Relaxed structures from a DFT study of N on O's site in amorphous In-Ga-Zn oxide (In:Ga:Zn = 2:1:1)

They can include metastable forms and reference structures, such as a clean host or a free molecule. Learned potentials proposed many of the starting structures, and made any amorphous part.

A periodic cell (Ga18In36NO98Zn18, charge -1), relaxed in HSE06:
171
Lattice="13.0108 0 0 0 13.0108 0 0 0 13.0108" pbc="T T T"
In 12.251 0.582 0.147
O 7.347 3.357 0.171
Zn 5.192 6.334 0.24
O 5.819 10.44 0.2
Zn 8.024 5.184 0.284
O 8.946 6.93 0.267
O 11.67 6.863 0.445
Zn 4.331 3.22 0.657
O 12.838 4.074 0.747
Zn 10.504 11.077 0.667
In 1.35 10.706 0.757
O 5.395 1.331 0.882
Ga 7.206 1.673 0.906
Ga 0.204 5.863 1.09
O 6.439 7.571 1.109
O 3.246 9.827 1.28
O 4.559 4.96 1.376
Zn 2.438 7.9 1.449
Zn 11.056 3.417 1.454
O 9.591 4.742 1.476
O 0.593 8.818 1.451
Zn 1.051 2.725 1.614
O 2.942 2.391 1.744
O 12.348 11.192 1.827
In 3.515 0.414 1.913
O 12.894 1.077 2.006
In 10.253 6.772 2.104
Zn 6.014 10.699 2.089
O 1.678 6.256 2.172
O 8.26 1.729 2.401
O 9.73 11.777 2.38
O 1.934 11.894 2.525
O 10.398 8.857 2.596
Zn 12.263 9.402 2.735
Ga 0.146 12.499 2.83
O 12.108 5.951 2.895
O 4.794 12.081 2.92
In 8.608 3.738 2.981
O 7.618 9.905 2.985
Zn 9.388 0.437 3.139
Ga 4.994 4.93 3.137
In 7.002 7.764 3.074
O 6.54 3.938 3.22
Ga 9.399 10.226 3.345
O 10.66 3.08 3.409
O 5.235 9.367 3.394
In 3.339 10.372 3.384
O 0.977 3.362 3.486
O 8.589 6.424 3.499
O 5.369 6.622 3.829
O 2.692 8.281 3.801
In 0.841 6.953 3.907
O 3.03 0.995 4.192
Ga 2.535 2.819 4.236
In 12.254 4.229 4.202
O 3.892 4.103 4.368
O 12.942 8.73 4.463
O 12.956 12.418 4.608
Ga 4.136 7.676 4.734
Ga 6.378 9.868 4.806
Zn 6.549 3.122 4.934
In 4.796 12.949 4.985
O 9.646 0.6 5.143
O 8.552 3.888 5.122
O 9.899 10.628 5.115
O 6.455 1.237 5.25
Zn 1.833 12.691 5.213
Ga 8.792 5.849 5.271
O 7.685 8.663 5.262
O 3.348 11.315 5.317
O 0.321 5.605 5.53
O 6.416 11.545 5.458
O 10.559 5.88 5.637
In 10.071 2.603 5.824
In 11.336 12.029 5.793
O 5.058 8.919 5.859
O 12.014 3.094 5.987
O 2.25 3.029 6.135
In 7.854 12.9 6.055
Ga 0.361 9.089 6.194
O 3.832 6.611 6.285
O 7.476 6.166 6.468
O 5.766 3.737 6.599
In 3.766 4.514 6.567
Ga 11.914 6.329 6.737
O 2.155 9.088 6.72
In 8.876 9.497 6.725
O 12.472 10.557 6.913
O 1.305 0.013 7.004
O 4.234 0.548 6.996
In 0.555 3.929 7.167
In 5.859 7.42 7.193
In 3.893 10.173 7.183
N 12.999 7.68 7.437
O 8.713 11.505 7.486
O 11.233 0.107 7.607
In 5.503 1.962 7.7
In 2.51 1.46 7.788
O 9.226 2.872 7.777
In 2.208 7.304 7.836
O 10.121 8.32 7.845
O 7.196 0.711 7.936
In 7.238 4.688 7.931
O 2.197 5.214 7.986
O 11.981 5.07 8.204
O 7.369 8.634 8.197
In 0.747 11.569 8.28
O 3.799 3.024 8.481
O 4.612 8.575 8.505
O 0.895 2.47 8.614
O 5.706 5.891 8.629
O 5.435 11.055 8.609
Ga 10.031 12.207 8.633
In 11.888 8.864 8.815
Zn 12.367 1.305 8.876
Zn 8.758 7.37 8.921
O 2.72 10.923 8.859
Ga 8.257 1.876 9.035
Zn 7.117 12.067 8.994
O 8.804 5.46 9.074
O 6.645 2.994 9.163
In 10.294 4.031 9.312
Ga 6.127 9.381 9.431
O 10.766 10.782 9.527
O 0.347 10.072 9.708
O 9.054 0.283 9.754
In 2.792 4.2 9.828
Zn 12.739 5.864 9.924
O 2.186 7.814 9.916
Ga 4.207 11.758 9.873
O 0.17 12.817 9.868
O 3.308 0.416 10.022
O 11.312 2.344 10.117
Ga 2.143 9.649 10.283
O 7.608 10.643 10.25
Zn 5.469 6.57 10.393
O 11.969 7.566 10.531
O 8.643 2.832 10.643
O 0.953 4.565 10.64
O 9.022 7.991 10.802
O 5.756 12.615 10.789
O 3.758 5.661 10.922
O 11.134 4.945 11.033
O 6.034 8.377 11.014
In 9.565 9.979 10.984
Zn 12.245 11.324 11.035
O 3.801 10.351 11.081
In 6.639 3.626 11.216
In 1.682 0.305 11.311
Ga 2.58 6.914 11.528
In 9.656 1.261 11.612
In 12.508 3.397 11.643
O 4.654 2.978 11.669
In 10.378 6.695 11.755
In 4.647 0.942 11.873
O 6.575 5.627 11.857
O 1.554 9.465 12.036
In 7.128 11.64 12.102
O 11.332 9.868 12.225
O 10.736 12.518 12.199
O 0.725 1.846 12.258
In 12.836 8.379 12.422
O 0.494 12.032 12.444
O 1.104 6.648 12.545
In 7.519 8.328 12.527
O 7.91 0.479 12.668
Ga 4.255 9.569 12.697
O 3.782 7.722 12.785
O 8.571 10.221 12.808
O 10.949 2.251 12.933
O 3.146 12.952 12.87
